Relaxed surfaces of Zn5Ni4As4 (P-43m)

Miller indices refer to the conventional cell with roughly a = 5.8 Å. A slab's termination, or an adsorbate's site, needn't be the most stable one. Unless it was free, the lattice is the bulk crystal's, which may come from another functional.

A (211) slab (20 As, 20 Ni and 25 Zn atoms), relaxed in r2SCAN with the first 19 atoms held:
65
Lattice="8.1034 0 0 0 9.9247 0 0 0 25.7718" pbc="T T F"
As 1.935 2.444 11.669
As 6.168 2.444 11.669
Ni 2.026 4.962 11.721
Ni 6.078 4.962 11.721
Zn 2.101 7.474 11.764
Zn 6.003 7.474 11.764
Zn 0 0.858 12.804
Zn 4.052 0.735 12.89
Zn 4.052 3.308 12.89
As 4.052 5.9 12.89
Ni 0 8.271 12.89
Ni 4.052 8.271 12.89
As 0 5.752 12.995
As 2.116 9.061 14.008
As 5.987 9.061 14.008
Ni 2.026 1.654 14.06
Ni 6.078 1.654 14.06
Zn 1.951 4.166 14.103
Zn 6.153 4.166 14.103
As 6.334 5.679 7.221
As 2.097 9.177 7.293
Zn 2.214 3.998 7.549
Ni 2.312 1.554 7.615
Zn 4.403 0.037 7.822
As 0.249 2.582 8.219
Ni 4.301 5.082 8.17
As 4.232 2.674 8.329
Ni 0.131 4.995 8.309
Zn 4.097 7.502 8.318
Zn 7.884 7.537 8.361
Zn 6.358 1.149 8.799
As 2.136 5.821 9.361
Ni 1.882 8.158 9.452
Ni 5.971 8.748 9.47
Zn 6.094 6.04 9.641
Zn 2.045 0.637 9.739
Ni 8.058 1.662 10.441
Zn 4.105 4.326 10.435
Zn 8.07 4.164 10.579
As 8.037 9.102 10.605
Ni 4.082 1.81 10.669
As 4.002 9.133 10.689
As 0.007 2.483 15.129
Ni 4.069 4.832 15.051
Zn 4.085 7.375 15.199
Zn 8.097 7.483 15.191
As 4.037 2.374 15.328
Ni 8.079 4.979 15.266
As 2.075 5.77 16.094
Zn 2.026 0.66 16.349
As 6.026 5.732 16.327
Ni 6.061 8.142 16.338
Ni 2.064 8.171 16.301
Zn 6.084 0.655 16.374
Ni 0.083 1.688 17.346
As 4.088 9.104 17.415
As 8.086 9.101 17.365
Ni 3.942 1.607 17.531
Zn 4.157 4.183 17.543
Zn 7.949 4.183 17.625
Zn 6.068 2.54 18.106
Ni 2.007 4.987 18.249
As 2.009 2.662 18.394
Zn 0.584 6.899 18.409
Zn 3.339 6.945 18.429

A (210) slab (16 As, 16 Ni and 20 Zn atoms), relaxed in r2SCAN with the first 20 atoms held:
52
Lattice="5.73 0 0 0 12.8127 0 0 0 23.6181" pbc="T T F"
Zn 1.486 0.57 10.169
As 4.234 0.555 10.165
As 1.496 7.018 10.279
Zn 4.244 7.023 10.264
Zn 0 2.563 10.834
Ni 2.865 2.563 10.834
Ni 0 8.969 10.834
As 1.496 10.919 11.389
Zn 4.244 10.914 11.403
Zn 1.486 4.556 11.498
As 4.234 4.57 11.503
Ni 0 0 12.115
Ni 2.865 6.406 12.115
As 4.234 8.242 12.727
Zn 1.486 8.257 12.732
As 1.496 1.893 12.841
Zn 4.244 1.898 12.827
Ni 0 3.844 13.396
Zn 0 10.25 13.396
Ni 2.865 10.25 13.396
Zn 5.69 9.46 6.909
Zn 0.706 7.141 7.376
Zn 3.672 0.739 7.455
As 1.437 12.553 7.678
As 4.237 5.937 7.824
Ni 5.203 11.527 8.061
Ni 2.089 5.474 8.447
Ni 5.667 1.453 8.487
Zn 4.038 3.348 8.479
Ni 2.835 7.811 8.47
As 1.473 3.272 8.812
Zn 1.397 9.804 8.97
As 4.167 9.646 9.058
Ni 2.953 11.623 9.307
Ni 5.663 5.058 9.602
As 1.378 5.759 13.857
Zn 4.32 5.811 14.035
As 4.182 12.292 13.993
Zn 1.602 12.355 13.99
Ni 0.005 7.784 14.637
Ni 2.876 1.407 14.876
As 4.225 3.295 15.192
Zn 4.141 9.48 15.512
As 1.558 9.663 15.467
Ni 0.017 11.454 15.542
Zn 1.172 2.956 15.706
Ni 2.66 5.034 15.729
Zn 4.897 0.978 16.105
Zn 1.888 7.283 16.124
As 4.307 6.876 16.427
As 1.46 0.413 16.531
Zn 0.383 5.155 16.647

A (221) slab (24 As, 24 Ni and 30 Zn atoms), relaxed in r2SCAN with the first 30 atoms held:
78
Lattice="8.1034 0 0 4.0517 12.1552 0 0 0 25.44" pbc="T T F"
Zn 8.103 7.403 10.743
As 2.116 1.29 10.81
As 5.987 1.29 10.81
Zn 4.052 7.353 10.884
Zn 8.103 2.701 11.309
Ni 6.078 8.779 11.309
Ni 10.129 8.779 11.309
As 8.103 10.22 11.722
Zn 2.101 4.102 11.804
Zn 6.003 4.102 11.804
As 4.052 10.159 11.893
Ni 4.052 5.402 12.264
Ni 8.103 5.402 12.264
Zn 4.052 0.65 12.653
As 5.987 6.693 12.72
As 10.22 6.693 12.72
Zn 8.103 0.6 12.794
Ni 2.026 2.026 13.219
Ni 6.078 2.026 13.219
Zn 8.103 8.103 13.219
As 4.052 3.467 13.632
Zn 6.003 9.504 13.714
Zn 10.204 9.504 13.714
As 8.103 3.407 13.803
Ni 4.052 10.805 14.174
Ni 8.103 10.805 14.174
Zn 4.052 6.053 14.563
As 5.987 12.095 14.63
As 10.22 12.095 14.63
Zn 8.103 6.003 14.704
As 5.948 2.94 7.137
Zn 3.775 4.102 7.422
Zn 4.032 8.957 7.607
Zn 8.09 9.011 7.579
Ni 6.046 10.278 7.902
Ni 10.142 10.272 7.907
As 8.094 11.464 7.924
Zn 6.09 5.305 8.058
Zn 1.891 5.442 8.066
As 4.048 11.527 8.052
Zn 8.153 1.971 8.409
Ni 8.018 6.809 8.499
Ni 4.038 6.633 8.578
Zn 4.157 1.915 8.696
As 6.03 8.03 8.859
As 10.109 8.025 8.857
Ni 2.039 3.273 9.42
Ni 6.308 3.233 9.552
As 8.16 4.812 9.73
As 4.119 4.676 10.037
Zn 5.934 10.91 10.139
Zn 10.279 10.911 10.139
Ni 8.108 12.132 10.201
Ni 8.103 0.312 10.361
Ni 6.134 7.423 14.975
Ni 10.088 7.426 14.974
Zn 4.013 1.339 15.187
As 4.067 8.687 15.407
Zn 6.275 3.136 15.567
As 8.095 8.875 15.641
Zn 1.771 2.968 15.69
Ni 3.999 4.033 16.037
As 2.082 5.514 16.534
As 5.959 5.557 16.541
Ni 8.085 4.439 16.627
Ni 5.974 1.088 16.72
Zn 11.995 11.774 16.683
Ni 2.069 0.82 16.854
As 8.08 2.1 17.352
Zn 10.203 7.94 17.432
Zn 5.884 8.08 17.494
Ni 3.92 9.53 17.497
Zn 8.285 11.677 17.519
As 3.986 2.112 17.579
Zn 6.043 10.63 17.708
Zn 7.992 6.642 17.845
Ni 8.122 9.178 17.896
As 10.13 10.301 18.478

A (310) slab (24 As, 24 Ni and 30 Zn atoms), relaxed in r2SCAN with the first 26 atoms held:
78
Lattice="5.73 0 0 0 18.1199 0 0 0 24.0672" pbc="T T F"
Zn 1.486 7.181 10.621
As 4.234 7.167 10.614
Ni 0 2.718 10.654
Ni 0 11.778 10.654
Zn 1.486 16.375 10.688
As 4.234 16.389 10.695
As 1.496 4.57 11.48
Zn 4.244 4.563 11.493
Ni 2.865 0 11.56
Zn 0 9.06 11.56
Ni 2.865 9.06 11.56
As 1.496 13.549 11.641
Zn 4.244 13.556 11.627
Zn 1.486 1.745 12.433
As 4.234 1.731 12.426
Ni 0 6.342 12.466
Zn 1.486 10.939 12.5
As 4.234 10.953 12.507
Ni 0 15.402 12.466
Zn 4.244 17.247 13.305
As 1.496 17.254 13.292
Zn 0 3.624 13.372
Ni 2.865 3.624 13.372
Zn 4.244 8.12 13.439
Ni 2.865 12.684 13.372
As 1.496 8.114 13.453
As 4.39 9.126 7.09
As 4.328 0.182 7.171
Zn 0.322 2.208 7.214
Zn 1.709 17.917 7.326
Zn 1.961 8.593 7.41
Ni 5.575 13.91 7.586
As 1.52 15.444 7.688
Ni 5.435 4.69 7.754
Zn 4.106 6.769 7.828
Zn 3.969 15.774 7.805
Ni 2.945 10.754 7.897
As 1.287 6.333 8.062
Ni 2.753 1.716 8.164
Zn 1.535 12.588 8.713
As 4.146 12.577 8.718
Zn 1.498 3.648 8.921
Ni 0.012 17.029 8.857
As 4.115 3.452 9.022
Ni 0.054 8.292 9.003
Ni 2.965 5.459 9.547
As 1.525 10.114 9.649
Zn 4.405 0.804 9.737
Zn 4.259 10.048 9.687
Zn 0.025 14.53 9.811
Ni 2.9 14.524 9.752
As 1.375 0.862 9.896
Ni 5.674 9.925 14.104
As 4.257 14.488 14.119
Ni 0.03 0.861 14.259
As 4.135 5.542 14.268
Zn 1.559 5.584 14.281
Zn 1.327 14.497 14.347
As 1.276 11.812 14.883
Ni 2.518 0.664 14.984
Ni 2.884 16.246 15.127
Zn 4.153 2.544 15.29
As 1.47 2.666 15.303
Zn 3.947 11.539 15.327
Ni 2.727 7.32 15.462
Ni 2.078 9.761 15.486
Ni 5.717 4.425 15.675
As 4.231 9.045 15.92
Ni 5.535 13.25 16.032
Zn 0.935 17.399 16.062
As 4.287 18.015 16.223
Zn 4.743 15.521 16.547
Zn 4.715 6.492 16.612
Zn 0.85 8.375 16.945
As 1.446 15.009 16.88
As 1.367 5.944 16.997
Zn 0.291 10.872 17.038
Zn 3.362 13.412 16.987
